Relaxed structures from a DFT study of an adlayer of CN on Sc/Si-terminated ScSi(010) (axes c < a < b)

They can include metastable forms and reference structures, such as a clean host or a free molecule. Learned potentials proposed many of the starting structures, and made any amorphous part.

A slab (CNSc32Si32), relaxed in rev-vdW-DF2 with the first 32 atoms held:
66
Lattice="10.8048 0 0 -0.896 10.7675 0 0 0 25" pbc="T T F"
Sc 0.619 0.673 6
Sc 6.022 0.673 6
Sc 3.096 3.365 6
Sc 8.499 3.365 6
Sc 0.171 6.057 6
Sc 5.574 6.057 6
Sc 2.648 8.749 6
Sc 8.051 8.749 6
Si 3.321 0.673 6.562
Si 8.723 0.673 6.562
Si 0.395 3.365 6.562
Si 5.798 3.365 6.562
Si 2.873 6.057 6.562
Si 8.275 6.057 6.562
Si -0.053 8.749 6.562
Si 5.35 8.749 6.562
Si 4.559 2.019 8.182
Si 9.961 2.019 8.182
Si 1.634 4.711 8.182
Si 7.036 4.711 8.182
Si 4.111 7.403 8.182
Si 9.514 7.403 8.182
Si 1.186 10.095 8.182
Si 6.588 10.095 8.182
Sc 1.858 2.019 8.744
Sc 7.26 2.019 8.744
Sc 4.335 4.711 8.744
Sc 9.738 4.711 8.744
Sc 1.41 7.403 8.744
Sc 6.812 7.403 8.744
Sc 3.887 10.095 8.744
Sc 9.289 10.095 8.744
Sc 4.561 2.021 10.946
Sc 9.962 2.02 10.938
Sc 1.629 4.719 10.926
Sc 7.033 4.707 10.95
Sc 4.112 7.404 10.939
Sc 9.515 7.405 10.938
Sc 1.191 10.1 10.948
Sc 6.597 10.09 10.925
Si 1.861 2.022 11.497
Si 7.261 2.022 11.502
Si 4.337 4.713 11.502
Si 9.73 4.71 11.499
Si 1.413 7.414 11.5
Si 6.812 7.395 11.499
Si 3.89 10.099 11.497
Si 9.3 10.099 11.5
Si 6.055 0.643 13.091
Si 3.063 3.395 13.09
Si 0.636 0.681 13.165
Si 8.488 3.361 13.162
Si 5.571 6.046 13.162
Si 0.166 6.064 13.154
Si 8.059 8.744 13.154
Si 2.655 8.766 13.165
Sc 8.733 0.665 13.576
Sc 0.39 3.376 13.574
Sc 2.863 6.066 13.576
Sc 8.272 6.054 13.587
Sc 5.361 8.745 13.575
Sc -0.047 8.755 13.584
Sc 3.369 0.726 13.706
Sc 5.759 3.323 13.756
C 4.434 1.885 15.465
N 5.194 2.711 15.844

A slab (CNSc32Si32), relaxed in rev-vdW-DF2 with the first 32 atoms held:
66
Lattice="10.8048 0 0 -0.896 10.7675 0 0 0 25" pbc="T T F"
Sc 0.619 0.673 6
Sc 6.022 0.673 6
Sc 3.096 3.365 6
Sc 8.499 3.365 6
Sc 0.171 6.057 6
Sc 5.574 6.057 6
Sc 2.648 8.749 6
Sc 8.051 8.749 6
Si 3.321 0.673 6.562
Si 8.723 0.673 6.562
Si 0.395 3.365 6.562
Si 5.798 3.365 6.562
Si 2.873 6.057 6.562
Si 8.275 6.057 6.562
Si -0.053 8.749 6.562
Si 5.35 8.749 6.562
Si 4.559 2.019 8.182
Si 9.961 2.019 8.182
Si 1.634 4.711 8.182
Si 7.036 4.711 8.182
Si 4.111 7.403 8.182
Si 9.514 7.403 8.182
Si 1.186 10.095 8.182
Si 6.588 10.095 8.182
Sc 1.858 2.019 8.744
Sc 7.26 2.019 8.744
Sc 4.335 4.711 8.744
Sc 9.738 4.711 8.744
Sc 1.41 7.403 8.744
Sc 6.812 7.403 8.744
Sc 3.887 10.095 8.744
Sc 9.289 10.095 8.744
Sc 4.583 2.02 10.939
Sc 9.966 2.02 10.936
Sc 1.632 4.734 10.938
Sc 7.037 4.686 10.939
Sc 4.087 7.402 10.938
Sc 9.51 7.402 10.941
Sc 1.186 10.098 10.941
Sc 6.587 10.089 10.935
Si 1.871 2.034 11.457
Si 7.28 2 11.525
Si 4.335 4.711 11.489
Si 9.738 4.712 11.51
Si 1.391 7.42 11.531
Si 6.798 7.388 11.457
Si 3.886 10.094 11.51
Si 9.29 10.094 11.519
Si 0.658 0.725 13.073
Si 3.1 3.367 13.144
Si 5.571 6.052 13.144
Si 8.001 8.704 13.072
Si 6.049 0.663 13.175
Si 8.511 3.338 13.175
Si 0.16 6.078 13.175
Si 2.626 8.758 13.175
Sc 3.328 0.688 13.576
Sc 0.41 3.374 13.574
Sc 5.795 3.367 13.578
Sc 8.261 6.048 13.576
Sc 2.876 6.053 13.578
Sc 5.341 8.733 13.574
Sc 8.808 0.593 13.742
Sc -0.138 8.825 13.78
C 9.166 10.193 15.366
N 9.981 9.439 15.804

A slab (C4N4Sc32Si32), relaxed in rev-vdW-DF2 with the first 32 atoms held:
72
Lattice="10.8048 0 0 -0.896 10.7675 0 0 0 25" pbc="T T F"
Sc 0.619 0.673 6
Sc 6.022 0.673 6
Sc 3.096 3.365 6
Sc 8.499 3.365 6
Sc 0.171 6.057 6
Sc 5.574 6.057 6
Sc 2.648 8.749 6
Sc 8.051 8.749 6
Si 3.321 0.673 6.562
Si 8.723 0.673 6.562
Si 0.395 3.365 6.562
Si 5.798 3.365 6.562
Si 2.873 6.057 6.562
Si 8.275 6.057 6.562
Si -0.053 8.749 6.562
Si 5.35 8.749 6.562
Si 4.559 2.019 8.182
Si 9.961 2.019 8.182
Si 1.634 4.711 8.182
Si 7.036 4.711 8.182
Si 4.111 7.403 8.182
Si 9.514 7.403 8.182
Si 1.186 10.095 8.182
Si 6.588 10.095 8.182
Sc 1.858 2.019 8.744
Sc 7.26 2.019 8.744
Sc 4.335 4.711 8.744
Sc 9.738 4.711 8.744
Sc 1.41 7.403 8.744
Sc 6.812 7.403 8.744
Sc 3.887 10.095 8.744
Sc 9.289 10.095 8.744
Sc 4.559 2.02 10.926
Sc 1.635 4.712 10.926
Sc 9.514 7.404 10.926
Sc 6.59 10.095 10.926
Sc 9.963 2.021 10.954
Sc 7.036 4.71 10.954
Sc 4.113 7.405 10.954
Sc 1.186 10.094 10.954
Si 1.848 2.007 11.503
Si 7.273 2.031 11.503
Si 4.346 4.724 11.503
Si 9.727 4.7 11.503
Si 1.422 7.415 11.503
Si 6.803 7.391 11.503
Si 3.876 10.084 11.503
Si 9.301 10.108 11.503
Si 6.022 0.674 13.018
Si 3.098 3.366 13.019
Si 0.172 6.058 13.018
Si 8.052 8.75 13.018
Si 0.62 0.674 13.169
Si 8.5 3.366 13.168
Si 5.574 6.058 13.169
Si 2.65 8.75 13.169
Sc 8.682 0.629 13.737
Sc 3.363 0.719 13.738
Sc 2.832 6.013 13.737
Sc 8.317 6.104 13.738
Sc 5.762 3.325 13.78
Sc 0.434 3.407 13.78
Sc -0.089 8.709 13.78
Sc 5.389 8.79 13.78
C 4.439 1.885 15.455
C 1.759 4.847 15.454
C 9.391 7.271 15.455
C 6.714 10.23 15.454
N 5.201 2.711 15.821
N 0.996 4.022 15.821
N -0.651 8.097 15.821
N 5.953 9.403 15.821

A slab (C4N4Sc32Si32), relaxed in rev-vdW-DF2 with the first 32 atoms held:
72
Lattice="10.8048 0 0 -0.896 10.7675 0 0 0 25" pbc="T T F"
Sc 0.619 0.673 6
Sc 6.022 0.673 6
Sc 3.096 3.365 6
Sc 8.499 3.365 6
Sc 0.171 6.057 6
Sc 5.574 6.057 6
Sc 2.648 8.749 6
Sc 8.051 8.749 6
Si 3.321 0.673 6.562
Si 8.723 0.673 6.562
Si 0.395 3.365 6.562
Si 5.798 3.365 6.562
Si 2.873 6.057 6.562
Si 8.275 6.057 6.562
Si -0.053 8.749 6.562
Si 5.35 8.749 6.562
Si 4.559 2.019 8.182
Si 9.961 2.019 8.182
Si 1.634 4.711 8.182
Si 7.036 4.711 8.182
Si 4.111 7.403 8.182
Si 9.514 7.403 8.182
Si 1.186 10.095 8.182
Si 6.588 10.095 8.182
Sc 1.858 2.019 8.744
Sc 7.26 2.019 8.744
Sc 4.335 4.711 8.744
Sc 9.738 4.711 8.744
Sc 1.41 7.403 8.744
Sc 6.812 7.403 8.744
Sc 3.887 10.095 8.744
Sc 9.289 10.095 8.744
Sc 4.552 2.01 10.926
Sc 1.626 4.702 10.926
Sc 9.506 7.394 10.926
Sc 6.581 10.086 10.926
Sc 9.958 2.015 10.954
Sc 7.033 4.707 10.954
Sc 4.108 7.399 10.954
Sc 1.183 10.091 10.954
Si 1.84 1.999 11.51
Si 7.264 2.023 11.496
Si 4.339 4.715 11.496
Si 9.719 4.69 11.51
Si 1.414 7.407 11.496
Si 6.794 7.382 11.51
Si 3.869 10.074 11.51
Si 9.293 10.098 11.496
Si 6.02 0.671 13.018
Si 3.095 3.363 13.018
Si 0.17 6.055 13.018
Si 8.05 8.746 13.018
Si 0.608 0.66 13.169
Si 8.487 3.352 13.169
Si 5.562 6.043 13.169
Si 2.637 8.735 13.169
Sc 8.673 0.618 13.734
Sc 5.748 3.31 13.735
Sc 2.823 6.002 13.734
Sc -0.102 8.694 13.735
Sc 3.35 0.704 13.78
Sc 0.425 3.396 13.78
Sc 8.304 6.088 13.78
Sc 5.379 8.78 13.78
C 4.675 2.142 15.451
C 1.749 4.835 15.451
C 9.63 7.526 15.452
C 6.704 10.219 15.452
N 3.912 1.315 15.815
N 0.986 4.007 15.815
N 8.867 6.699 15.815
N 5.941 9.391 15.815

A slab (C4N4Sc32Si32), relaxed in rev-vdW-DF2 with the first 32 atoms held:
72
Lattice="10.8048 0 0 -0.896 10.7675 0 0 0 25" pbc="T T F"
Sc 0.619 0.673 6
Sc 6.022 0.673 6
Sc 3.096 3.365 6
Sc 8.499 3.365 6
Sc 0.171 6.057 6
Sc 5.574 6.057 6
Sc 2.648 8.749 6
Sc 8.051 8.749 6
Si 3.321 0.673 6.562
Si 8.723 0.673 6.562
Si 0.395 3.365 6.562
Si 5.798 3.365 6.562
Si 2.873 6.057 6.562
Si 8.275 6.057 6.562
Si -0.053 8.749 6.562
Si 5.35 8.749 6.562
Si 4.559 2.019 8.182
Si 9.961 2.019 8.182
Si 1.634 4.711 8.182
Si 7.036 4.711 8.182
Si 4.111 7.403 8.182
Si 9.514 7.403 8.182
Si 1.186 10.095 8.182
Si 6.588 10.095 8.182
Sc 1.858 2.019 8.744
Sc 7.26 2.019 8.744
Sc 4.335 4.711 8.744
Sc 9.738 4.711 8.744
Sc 1.41 7.403 8.744
Sc 6.812 7.403 8.744
Sc 3.887 10.095 8.744
Sc 9.289 10.095 8.744
Sc 4.556 2.015 10.946
Sc 9.958 2.015 10.946
Sc 1.631 4.706 10.932
Sc 7.033 4.706 10.932
Sc 4.108 7.398 10.946
Sc 9.51 7.398 10.946
Sc 1.183 10.09 10.932
Sc 6.585 10.09 10.932
Si 1.852 2.013 11.503
Si 7.255 2.013 11.503
Si 4.33 4.704 11.503
Si 9.733 4.704 11.503
Si 1.404 7.397 11.503
Si 6.807 7.397 11.503
Si 3.882 10.088 11.503
Si 9.285 10.088 11.503
Si 0.649 0.638 13.09
Si 6.051 0.638 13.089
Si 3.061 3.39 13.09
Si 8.463 3.39 13.089
Si 0.2 6.022 13.09
Si 5.603 6.022 13.089
Si 2.613 8.774 13.09
Si 8.015 8.774 13.09
Sc 0.352 3.317 13.743
Sc 5.754 3.317 13.743
Sc -0.096 8.7 13.743
Sc 5.306 8.7 13.743
Sc 3.348 0.702 13.78
Sc 8.75 0.702 13.78
Sc 2.9 6.085 13.78
Sc 8.303 6.085 13.78
C 4.679 2.144 15.47
C 10.083 2.143 15.47
C 4.23 7.529 15.47
C 9.634 7.528 15.47
N 3.915 1.314 15.823
N 9.318 1.313 15.823
N 3.466 6.698 15.823
N 8.869 6.697 15.823

A slab (C4N4Sc32Si32), relaxed in rev-vdW-DF2 with the first 32 atoms held:
72
Lattice="10.8048 0 0 -0.896 10.7675 0 0 0 25" pbc="T T F"
Sc 0.619 0.673 6
Sc 6.022 0.673 6
Sc 3.096 3.365 6
Sc 8.499 3.365 6
Sc 0.171 6.057 6
Sc 5.574 6.057 6
Sc 2.648 8.749 6
Sc 8.051 8.749 6
Si 3.321 0.673 6.562
Si 8.723 0.673 6.562
Si 0.395 3.365 6.562
Si 5.798 3.365 6.562
Si 2.873 6.057 6.562
Si 8.275 6.057 6.562
Si -0.053 8.749 6.562
Si 5.35 8.749 6.562
Si 4.559 2.019 8.182
Si 9.961 2.019 8.182
Si 1.634 4.711 8.182
Si 7.036 4.711 8.182
Si 4.111 7.403 8.182
Si 9.514 7.403 8.182
Si 1.186 10.095 8.182
Si 6.588 10.095 8.182
Sc 1.858 2.019 8.744
Sc 7.26 2.019 8.744
Sc 4.335 4.711 8.744
Sc 9.738 4.711 8.744
Sc 1.41 7.403 8.744
Sc 6.812 7.403 8.744
Sc 3.887 10.095 8.744
Sc 9.289 10.095 8.744
Sc 4.557 2.015 10.946
Sc 9.957 2.016 10.945
Sc 1.632 4.709 10.932
Sc 7.032 4.705 10.935
Sc 4.108 7.396 10.945
Sc 9.512 7.402 10.945
Sc 1.182 10.09 10.929
Sc 6.587 10.091 10.932
Si 1.853 2.014 11.499
Si 7.255 2.012 11.508
Si 4.33 4.704 11.509
Si 9.734 4.707 11.502
Si 1.407 7.399 11.504
Si 6.809 7.398 11.502
Si 3.883 10.088 11.498
Si 9.287 10.092 11.504
Si 0.651 0.642 13.094
Si 6.045 0.632 13.09
Si 3.055 3.383 13.092
Si 8.468 3.391 13.086
Si 0.2 6.025 13.089
Si 5.604 6.026 13.086
Si 2.615 8.776 13.094
Si 8.018 8.774 13.089
Sc 3.353 0.705 13.732
Sc 0.353 3.321 13.741
Sc -0.092 8.706 13.736
Sc 5.309 8.702 13.741
Sc 8.75 0.699 13.781
Sc 5.763 3.325 13.789
Sc 2.898 6.084 13.781
Sc 8.303 6.086 13.786
C 4.428 1.868 15.463
C 10.074 2.154 15.464
C 4.231 7.527 15.464
C 9.633 7.543 15.464
N 9.317 1.317 15.818
N 5.192 2.699 15.817
N 3.461 6.703 15.819
N 8.871 6.713 15.822

A slab (C5N5Sc32Si32), relaxed in rev-vdW-DF2 with the first 32 atoms held:
74
Lattice="10.8048 0 0 -0.896 10.7675 0 0 0 25" pbc="T T F"
Sc 0.619 0.673 6
Sc 6.022 0.673 6
Sc 3.096 3.365 6
Sc 8.499 3.365 6
Sc 0.171 6.057 6
Sc 5.574 6.057 6
Sc 2.648 8.749 6
Sc 8.051 8.749 6
Si 3.321 0.673 6.562
Si 8.723 0.673 6.562
Si 0.395 3.365 6.562
Si 5.798 3.365 6.562
Si 2.873 6.057 6.562
Si 8.275 6.057 6.562
Si -0.053 8.749 6.562
Si 5.35 8.749 6.562
Si 4.559 2.019 8.182
Si 9.961 2.019 8.182
Si 1.634 4.711 8.182
Si 7.036 4.711 8.182
Si 4.111 7.403 8.182
Si 9.514 7.403 8.182
Si 1.186 10.095 8.182
Si 6.588 10.095 8.182
Sc 1.858 2.019 8.744
Sc 7.26 2.019 8.744
Sc 4.335 4.711 8.744
Sc 9.738 4.711 8.744
Sc 1.41 7.403 8.744
Sc 6.812 7.403 8.744
Sc 3.887 10.095 8.744
Sc 9.289 10.095 8.744
Sc 4.559 2.008 10.94
Sc 9.966 2.033 10.936
Sc 7.049 4.715 10.94
Sc 6.577 10.091 10.936
Sc 1.665 4.714 10.95
Sc 4.113 7.374 10.95
Sc 9.512 7.435 10.951
Sc 1.157 10.095 10.951
Si 1.86 2.021 11.531
Si 7.262 2.02 11.527
Si 4.356 4.694 11.517
Si 9.758 4.732 11.466
Si 1.411 7.405 11.466
Si 6.813 7.404 11.532
Si 3.872 10.076 11.466
Si 9.269 10.117 11.515
Si 0.194 6.084 13.03
Si 2.627 8.727 13.03
Si 5.979 0.62 13.06
Si 0.566 0.699 13.116
Si 3.149 3.346 13.113
Si 8.552 3.415 13.059
Si 5.6 6.009 13.113
Si 8.024 8.804 13.116
Sc 3.298 0.635 13.79
Sc 8.638 0.755 13.79
Sc 5.885 3.288 13.818
Sc 0.424 3.411 13.787
Sc 8.314 6.086 13.79
Sc 5.311 8.72 13.786
Sc 2.877 6.057 13.9
Sc -0.055 8.755 13.895
C 7.388 1.909 15.407
C 1.684 4.825 15.487
C 4.004 7.351 15.487
C 9.627 7.464 15.483
C 1.139 9.983 15.484
N 2.804 0.046 15.828
N 6.561 2.67 15.795
N 0.914 3.994 15.828
N 8.862 6.629 15.828
N 4.768 8.187 15.828

A slab (C5N5Sc32Si32), relaxed in rev-vdW-DF2 with the first 32 atoms held:
74
Lattice="10.8048 0 0 -0.896 10.7675 0 0 0 25" pbc="T T F"
Sc 0.619 0.673 6
Sc 6.022 0.673 6
Sc 3.096 3.365 6
Sc 8.499 3.365 6
Sc 0.171 6.057 6
Sc 5.574 6.057 6
Sc 2.648 8.749 6
Sc 8.051 8.749 6
Si 3.321 0.673 6.562
Si 8.723 0.673 6.562
Si 0.395 3.365 6.562
Si 5.798 3.365 6.562
Si 2.873 6.057 6.562
Si 8.275 6.057 6.562
Si -0.053 8.749 6.562
Si 5.35 8.749 6.562
Si 4.559 2.019 8.182
Si 9.961 2.019 8.182
Si 1.634 4.711 8.182
Si 7.036 4.711 8.182
Si 4.111 7.403 8.182
Si 9.514 7.403 8.182
Si 1.186 10.095 8.182
Si 6.588 10.095 8.182
Sc 1.858 2.019 8.744
Sc 7.26 2.019 8.744
Sc 4.335 4.711 8.744
Sc 9.738 4.711 8.744
Sc 1.41 7.403 8.744
Sc 6.812 7.403 8.744
Sc 3.887 10.095 8.744
Sc 9.289 10.095 8.744
Sc 4.538 2.021 10.937
Sc 9.954 2.017 10.949
Sc 1.636 4.719 10.939
Sc 7.04 4.703 10.941
Sc 9.518 7.401 10.941
Sc 1.184 10.115 10.947
Sc 6.586 10.067 10.936
Sc 4.136 7.405 10.962
Si 1.842 2.026 11.521
Si 7.247 2.007 11.455
Si 4.345 4.715 11.524
Si 9.731 4.709 11.538
Si 1.428 7.425 11.479
Si 6.822 7.378 11.501
Si 3.881 10.088 11.485
Si 9.294 10.102 11.52
Si 6.025 0.657 13.017
Si 0.222 6.084 13.043
Si 8.046 8.719 13.044
Si 8.441 3.318 13.072
Si 3.064 3.397 13.096
Si 5.647 6.028 13.127
Si 2.643 8.78 13.09
Si 0.614 0.687 13.154
Sc 5.759 3.302 13.748
Sc 8.688 0.642 13.79
Sc 3.35 0.709 13.794
Sc 0.344 3.41 13.793
Sc 2.907 6.085 13.791
Sc -0.066 8.746 13.78
Sc 5.356 8.745 13.895
Sc 8.412 6.029 13.955
C 9.573 4.609 15.404
C 4.715 2.116 15.473
C 4.194 7.486 15.492
C 9.333 7.512 15.493
C 6.502 10.013 15.478
N 8.15 0.088 15.829
N 3.947 1.288 15.822
N 10.43 3.875 15.78
N 3.432 6.649 15.835
N -0.657 8.303 15.825

A slab (C5N5Sc32Si32), relaxed in rev-vdW-DF2 with the first 32 atoms held:
74
Lattice="10.8048 0 0 -0.896 10.7675 0 0 0 25" pbc="T T F"
Sc 0.619 0.673 6
Sc 6.022 0.673 6
Sc 3.096 3.365 6
Sc 8.499 3.365 6
Sc 0.171 6.057 6
Sc 5.574 6.057 6
Sc 2.648 8.749 6
Sc 8.051 8.749 6
Si 3.321 0.673 6.562
Si 8.723 0.673 6.562
Si 0.395 3.365 6.562
Si 5.798 3.365 6.562
Si 2.873 6.057 6.562
Si 8.275 6.057 6.562
Si -0.053 8.749 6.562
Si 5.35 8.749 6.562
Si 4.559 2.019 8.182
Si 9.961 2.019 8.182
Si 1.634 4.711 8.182
Si 7.036 4.711 8.182
Si 4.111 7.403 8.182
Si 9.514 7.403 8.182
Si 1.186 10.095 8.182
Si 6.588 10.095 8.182
Sc 1.858 2.019 8.744
Sc 7.26 2.019 8.744
Sc 4.335 4.711 8.744
Sc 9.738 4.711 8.744
Sc 1.41 7.403 8.744
Sc 6.812 7.403 8.744
Sc 3.887 10.095 8.744
Sc 9.289 10.095 8.744
Sc 4.543 2.026 10.937
Sc 9.957 2.017 10.948
Sc 1.642 4.724 10.938
Sc 7.044 4.704 10.946
Sc 9.52 7.402 10.94
Sc 1.184 10.116 10.942
Sc 6.588 10.07 10.937
Sc 4.136 7.408 10.963
Si 1.848 2.031 11.516
Si 7.253 2.009 11.46
Si 4.351 4.721 11.53
Si 9.737 4.711 11.537
Si 1.43 7.428 11.48
Si 6.824 7.381 11.498
Si 3.881 10.093 11.482
Si 9.295 10.102 11.521
Si 6.023 0.656 13.018
Si 0.225 6.086 13.043
Si 8.047 8.716 13.044
Si 8.45 3.321 13.069
Si 3.064 3.397 13.095
Si 5.653 6.037 13.126
Si 2.644 8.788 13.094
Si 0.62 0.69 13.154
Sc 3.357 0.72 13.746
Sc 8.697 0.64 13.787
Sc 5.771 3.313 13.797
Sc 0.353 3.41 13.791
Sc 2.908 6.091 13.792
Sc -0.065 8.749 13.772
Sc 5.355 8.753 13.895
Sc 8.419 6.03 13.966
C 9.586 4.609 15.41
C 4.462 1.849 15.47
C 4.194 7.494 15.491
C 9.351 7.517 15.498
C 6.507 10.017 15.476
N 8.164 0.085 15.825
N 5.228 2.677 15.822
N 10.447 3.877 15.781
N 3.429 6.659 15.833
N -0.64 8.312 15.825

A slab (C5N5Sc32Si32), relaxed in rev-vdW-DF2 with the first 32 atoms held:
74
Lattice="10.8048 0 0 -0.896 10.7675 0 0 0 25" pbc="T T F"
Sc 0.619 0.673 6
Sc 6.022 0.673 6
Sc 3.096 3.365 6
Sc 8.499 3.365 6
Sc 0.171 6.057 6
Sc 5.574 6.057 6
Sc 2.648 8.749 6
Sc 8.051 8.749 6
Si 3.321 0.673 6.562
Si 8.723 0.673 6.562
Si 0.395 3.365 6.562
Si 5.798 3.365 6.562
Si 2.873 6.057 6.562
Si 8.275 6.057 6.562
Si -0.053 8.749 6.562
Si 5.35 8.749 6.562
Si 4.559 2.019 8.182
Si 9.961 2.019 8.182
Si 1.634 4.711 8.182
Si 7.036 4.711 8.182
Si 4.111 7.403 8.182
Si 9.514 7.403 8.182
Si 1.186 10.095 8.182
Si 6.588 10.095 8.182
Sc 1.858 2.019 8.744
Sc 7.26 2.019 8.744
Sc 4.335 4.711 8.744
Sc 9.738 4.711 8.744
Sc 1.41 7.403 8.744
Sc 6.812 7.403 8.744
Sc 3.887 10.095 8.744
Sc 9.289 10.095 8.744
Sc 4.552 2.02 10.929
Sc 1.637 4.714 10.945
Sc 7.032 4.709 10.945
Sc 9.515 7.396 10.929
Sc 1.184 10.091 10.945
Sc 6.581 10.086 10.935
Sc 9.957 2.013 10.952
Sc 4.108 7.4 10.976
Si 1.847 2.006 11.51
Si 7.26 2.025 11.497
Si 4.341 4.717 11.499
Si 9.725 4.698 11.51
Si 1.416 7.41 11.499
Si 6.801 7.386 11.502
Si 3.872 10.083 11.502
Si 9.296 10.095 11.497
Si 6.018 0.668 13.024
Si 3.091 3.388 13.037
Si 0.195 6.054 13.037
Si 8.046 8.744 13.024
Si 0.618 0.651 13.147
Si 8.477 3.361 13.147
Si 5.581 6.037 13.119
Si 2.628 8.755 13.119
Sc 8.698 0.645 13.777
Sc 3.347 0.709 13.789
Sc 5.753 3.316 13.754
Sc 0.385 3.354 13.753
Sc 8.308 6.086 13.789
Sc -0.098 8.7 13.755
Sc 5.377 8.778 13.861
Sc 2.847 6.029 14.028
C 4.676 2.144 15.465
C 1.608 4.679 15.458
C 9.628 7.53 15.465
C 4.298 7.611 15.507
C 6.527 10.027 15.457
N 8.185 0.086 15.825
N 3.915 1.311 15.816
N 0.844 3.849 15.814
N 8.862 6.7 15.816
N 3.579 6.833 16.025

A slab (C6N6Sc32Si32), relaxed in rev-vdW-DF2 with the first 32 atoms held:
76
Lattice="10.8048 0 0 -0.896 10.7675 0 0 0 25" pbc="T T F"
Sc 0.619 0.673 6
Sc 6.022 0.673 6
Sc 3.096 3.365 6
Sc 8.499 3.365 6
Sc 0.171 6.057 6
Sc 5.574 6.057 6
Sc 2.648 8.749 6
Sc 8.051 8.749 6
Si 3.321 0.673 6.562
Si 8.723 0.673 6.562
Si 0.395 3.365 6.562
Si 5.798 3.365 6.562
Si 2.873 6.057 6.562
Si 8.275 6.057 6.562
Si -0.053 8.749 6.562
Si 5.35 8.749 6.562
Si 4.559 2.019 8.182
Si 9.961 2.019 8.182
Si 1.634 4.711 8.182
Si 7.036 4.711 8.182
Si 4.111 7.403 8.182
Si 9.514 7.403 8.182
Si 1.186 10.095 8.182
Si 6.588 10.095 8.182
Sc 1.858 2.019 8.744
Sc 7.26 2.019 8.744
Sc 4.335 4.711 8.744
Sc 9.738 4.711 8.744
Sc 1.41 7.403 8.744
Sc 6.812 7.403 8.744
Sc 3.887 10.095 8.744
Sc 9.289 10.095 8.744
Sc 4.569 2.019 10.939
Sc 1.624 4.71 10.939
Sc 4.111 7.4 10.944
Sc 9.504 7.401 10.948
Sc 1.186 10.097 10.944
Sc 6.598 10.096 10.947
Sc 9.961 2.022 10.967
Sc 7.036 4.708 10.967
Si 1.853 2.014 11.495
Si 7.27 2.023 11.495
Si 4.34 4.715 11.495
Si 9.728 4.706 11.495
Si 1.411 7.409 11.504
Si 6.807 7.394 11.505
Si 3.886 10.088 11.504
Si 9.295 10.103 11.506
Si 6.049 0.674 13.044
Si 3.097 3.365 13.031
Si 0.144 6.056 13.044
Si 0.625 0.68 13.104
Si 8.499 3.365 13.076
Si 5.568 6.05 13.105
Si 2.648 8.748 13.128
Si 8.051 8.748 13.054
Sc 3.34 0.69 13.786
Sc 2.853 6.04 13.786
Sc 5.344 8.739 13.766
Sc -0.047 8.758 13.767
Sc 5.766 3.325 13.875
Sc 0.427 3.404 13.875
Sc 8.7 0.649 14.047
Sc 8.297 6.081 14.048
C 4.608 2.079 15.467
C 10.127 2.259 15.51
C 6.871 4.47 15.511
C 1.585 4.65 15.467
C 9.537 7.436 15.474
C 6.564 10.061 15.474
N 3.843 1.25 15.823
N 2.35 5.478 15.823
N -0.504 8.268 15.824
N 5.8 9.229 15.824
N 9.402 1.477 16.014
N 7.595 5.252 16.015

A slab (C6N6Sc32Si32), relaxed in rev-vdW-DF2 with the first 32 atoms held:
76
Lattice="10.8048 0 0 -0.896 10.7675 0 0 0 25" pbc="T T F"
Sc 0.619 0.673 6
Sc 6.022 0.673 6
Sc 3.096 3.365 6
Sc 8.499 3.365 6
Sc 0.171 6.057 6
Sc 5.574 6.057 6
Sc 2.648 8.749 6
Sc 8.051 8.749 6
Si 3.321 0.673 6.562
Si 8.723 0.673 6.562
Si 0.395 3.365 6.562
Si 5.798 3.365 6.562
Si 2.873 6.057 6.562
Si 8.275 6.057 6.562
Si -0.053 8.749 6.562
Si 5.35 8.749 6.562
Si 4.559 2.019 8.182
Si 9.961 2.019 8.182
Si 1.634 4.711 8.182
Si 7.036 4.711 8.182
Si 4.111 7.403 8.182
Si 9.514 7.403 8.182
Si 1.186 10.095 8.182
Si 6.588 10.095 8.182
Sc 1.858 2.019 8.744
Sc 7.26 2.019 8.744
Sc 4.335 4.711 8.744
Sc 9.738 4.711 8.744
Sc 1.41 7.403 8.744
Sc 6.812 7.403 8.744
Sc 3.887 10.095 8.744
Sc 9.289 10.095 8.744
Sc 4.553 2.024 10.947
Sc 1.632 4.716 10.937
Sc 4.13 7.41 10.941
Sc 1.188 10.11 10.94
Sc 6.591 10.072 10.944
Sc 9.956 2.014 10.955
Sc 7.041 4.709 10.972
Sc 9.513 7.388 10.951
Si 1.851 2.021 11.509
Si 7.255 2.013 11.484
Si 4.335 4.719 11.506
Si 9.732 4.704 11.543
Si 1.425 7.419 11.475
Si 6.817 7.396 11.472
Si 3.888 10.093 11.483
Si 9.291 10.088 11.529
Si 6.027 0.655 13.034
Si 0.215 6.083 13.045
Si 0.62 0.676 13.138
Si 8.465 3.33 13.095
Si 3.085 3.389 13.085
Si 5.617 6.055 13.05
Si 8.051 8.673 13.069
Si 2.656 8.77 13.075
Sc 8.704 0.626 13.801
Sc 3.338 0.685 13.784
Sc 0.395 3.374 13.769
Sc 2.91 6.081 13.797
Sc -0.034 8.754 13.763
Sc 5.757 3.324 13.883
Sc 5.35 8.742 13.917
Sc 8.43 6.001 14.321
C 4.651 2.021 15.47
C 9.922 4.676 15.486
C 4.191 7.476 15.497
C 6.502 10.013 15.494
C 6.562 4.635 15.566
C 9.565 7.558 15.6
N 8.164 0.08 15.834
N 3.881 1.197 15.828
N -0.049 3.892 15.802
N 3.42 6.644 15.831
N -0.454 8.402 15.857
N 7.172 5.492 16.097
